Relaxed structures from a DFT study of P on O's site in Al2O3 (R-3c)

They can include metastable forms and reference structures, such as a clean host or a free molecule. Learned potentials proposed many of the starting structures, and made any amorphous part.

A periodic cell (Al76O113P, charge -1), relaxed in r2SCAN:
190
Lattice="4.7594 10.9914 -4.332 7.1392 -9.6175 -4.332 -11.8986 -1.3739 -4.332" pbc="T T T"
O -0.727 -1.48 -11.895
O 1.656 0.124 -11.898
O -0.922 1.399 -11.875
Al 0 0.009 -11.066
Al 0.004 -2.748 -10.602
Al -2.389 1.369 -10.567
Al 2.375 1.375 -10.588
O -1.649 -5.381 -9.75
O 0.927 -4.128 -9.763
O 3.114 -2.865 -9.764
O 0.729 -1.261 -9.755
O 3.299 -0.006 -9.755
O 0.915 4.119 -9.752
O -3.834 -4.119 -9.744
O -1.649 -2.855 -9.747
O -4.038 -1.259 -9.732
O 5.478 -1.267 -9.746
O -1.458 0.002 -9.739
O -4.039 1.271 -9.73
O 0.729 1.267 -9.747
O 5.455 1.269 -9.739
O -1.657 2.862 -9.741
O 3.102 2.853 -9.745
O -3.84 4.123 -9.748
O -1.651 5.381 -9.748
Al -4.75 -5.49 -8.904
Al 0.005 -5.491 -8.921
Al -2.382 -1.37 -8.891
Al 2.377 -1.385 -8.927
Al 7.113 -1.384 -8.878
Al -0.001 2.749 -8.906
Al -4.763 2.753 -8.9
Al 4.742 2.751 -8.896
Al -2.395 6.861 -8.913
Al -4.757 -8.237 -8.409
Al -2.37 -4.117 -8.421
Al 2.391 -4.135 -8.442
Al -4.756 0.003 -8.409
Al 0.006 0.006 -8.428
Al 4.751 -0.001 -8.423
Al 9.517 0.026 -8.377
Al -2.383 4.121 -8.421
Al 2.375 4.118 -8.423
Al -4.762 8.243 -8.42
O -0.925 -9.613 -7.578
O -3.104 -8.346 -7.575
O -5.476 -6.753 -7.572
O -0.737 -6.759 -7.589
O -3.296 -5.491 -7.583
O 1.467 -5.51 -7.599
O -5.479 -4.229 -7.581
O -0.702 -4.244 -7.611
O 4.034 -4.238 -7.587
O 1.673 -2.655 -7.634
O -3.11 -2.634 -7.591
O 6.409 -2.636 -7.577
O -5.673 -1.374 -7.57
O -0.919 -1.368 -7.599
O 3.851 -1.386 -7.593
O 8.572 -1.355 -7.55
O -3.114 -0.111 -7.585
O 1.672 -0.103 -7.618
O 6.387 -0.111 -7.563
O -5.486 1.49 -7.577
O -0.724 1.497 -7.598
O 4.028 1.48 -7.582
O 1.459 2.75 -7.588
O 6.208 2.741 -7.572
O -3.304 2.751 -7.581
O -5.49 4.011 -7.589
O -0.733 4.013 -7.584
O 4.025 3.981 -7.575
O 8.777 4.013 -7.567
O -7.866 5.607 -7.57
O -3.119 5.598 -7.589
O 1.626 5.573 -7.58
O -5.682 6.863 -7.578
O -0.954 6.854 -7.585
O -3.116 8.127 -7.582
O 8.764 1.494 -7.527
Al 0.024 -2.735 -6.785
Al 2.382 1.372 -6.751
Al -4.765 5.496 -6.75
Al -7.127 -6.878 -6.734
Al -2.384 -6.868 -6.738
Al 2.389 -6.86 -6.746
Al 4.772 -2.761 -6.741
Al -4.745 -2.745 -6.739
Al 9.517 -2.736 -6.74
Al -7.13 1.381 -6.738
Al -2.381 1.377 -6.743
Al 7.125 1.371 -6.719
Al -0.012 5.495 -6.74
Al 4.76 5.454 -6.729
Al -2.398 9.609 -6.742
Al -4.762 -5.497 -6.259
Al -0.004 -5.521 -6.284
Al 4.777 -5.501 -6.263
Al -7.14 -1.373 -6.257
Al 2.428 -1.379 -6.296
Al -4.755 2.746 -6.252
Al 4.758 2.737 -6.252
Al -9.508 2.758 -6.257
Al -0.005 2.757 -6.264
Al -2.383 6.863 -6.264
Al 7.147 6.869 -6.264
Al 2.305 -9.559 -6.248
Al -2.347 -1.382 -6.225
Al 7.142 -1.367 -6.241
Al 2.369 6.85 -6.249
O 0.806 -1.512 -5.552
O 0.804 -4.079 -5.458
O -1.455 -2.858 -5.527
O -1.649 0.175 -5.492
O 3.082 -8.115 -5.393
O 0.911 -6.872 -5.41
O 5.682 -6.844 -5.38
O -1.658 -5.629 -5.431
O 3.129 -5.622 -5.424
O 7.879 -5.592 -5.415
O -8.783 -4.017 -5.425
O -4.044 -4.019 -5.422
O 5.505 -4.01 -5.419
O -6.22 -2.752 -5.415
O 3.339 -2.758 -5.436
O -8.768 -1.474 -5.403
O -4.016 -1.49 -5.395
O 5.5 -1.485 -5.407
O -6.407 0.116 -5.412
O 3.139 0.117 -5.446
O -8.594 1.378 -5.415
O -3.847 1.381 -5.409
O 0.949 1.396 -5.448
O 5.683 1.375 -5.406
O -6.411 2.64 -5.422
O 3.118 2.644 -5.41
O -1.649 2.657 -5.428
O -4.028 4.231 -5.421
O 0.727 4.232 -5.41
O 5.487 4.23 -5.413
O -1.466 5.493 -5.418
O 3.299 5.483 -5.407
O 0.707 6.748 -5.399
O 5.475 6.769 -5.433
O 0.822 9.648 -5.373
O 3.009 8.303 -5.303
Al 0.09 -0.003 -4.672
Al -2.396 -4.136 -4.581
Al 2.47 -4.148 -4.584
Al -9.507 -0.001 -4.567
Al -4.763 0.01 -4.567
Al 4.763 -0.003 -4.57
Al -2.376 4.113 -4.575
Al 2.377 4.126 -4.568
Al 4.734 8.268 -4.605
Al 4.735 -8.206 -4.533
Al 0.118 -3.015 -4.164
Al 2.363 -6.88 -4.086
Al -4.803 -2.765 -4.098
Al 4.778 -2.74 -4.087
Al -7.151 1.379 -4.094
Al -2.342 1.35 -4.071
Al 2.419 1.4 -4.091
Al 0.001 5.501 -4.094
Al 4.754 5.51 -4.087
O -0.945 -4.268 -3.291
O 3.886 -4.148 -3.265
O 1.756 -2.922 -3.286
O 1.565 0.059 -3.272
O 4.064 1.277 -3.255
O -3.102 2.859 -3.25
O 1.659 -5.404 -3.245
O -3.228 -2.949 -3.207
P -0.793 -1.374 -3.249
O -5.518 -1.264 -3.25
O 4.04 -1.261 -3.25
O -3.409 0.057 -3.214
O -5.534 1.288 -3.234
O -0.725 1.383 -3.226
O 1.669 2.883 -3.247
O 3.846 4.13 -3.244
O -0.918 4.151 -3.241
O 1.653 5.397 -3.249
Al 2.348 -1.355 -2.428
Al 0.015 2.789 -2.405
Al -2.671 -1.404 -2.335
Al -0.044 0.075 -1.825
O 0.74 1.52 -1.05
O 0.976 -1.34 -1.006
O -1.711 -0.059 -0.946
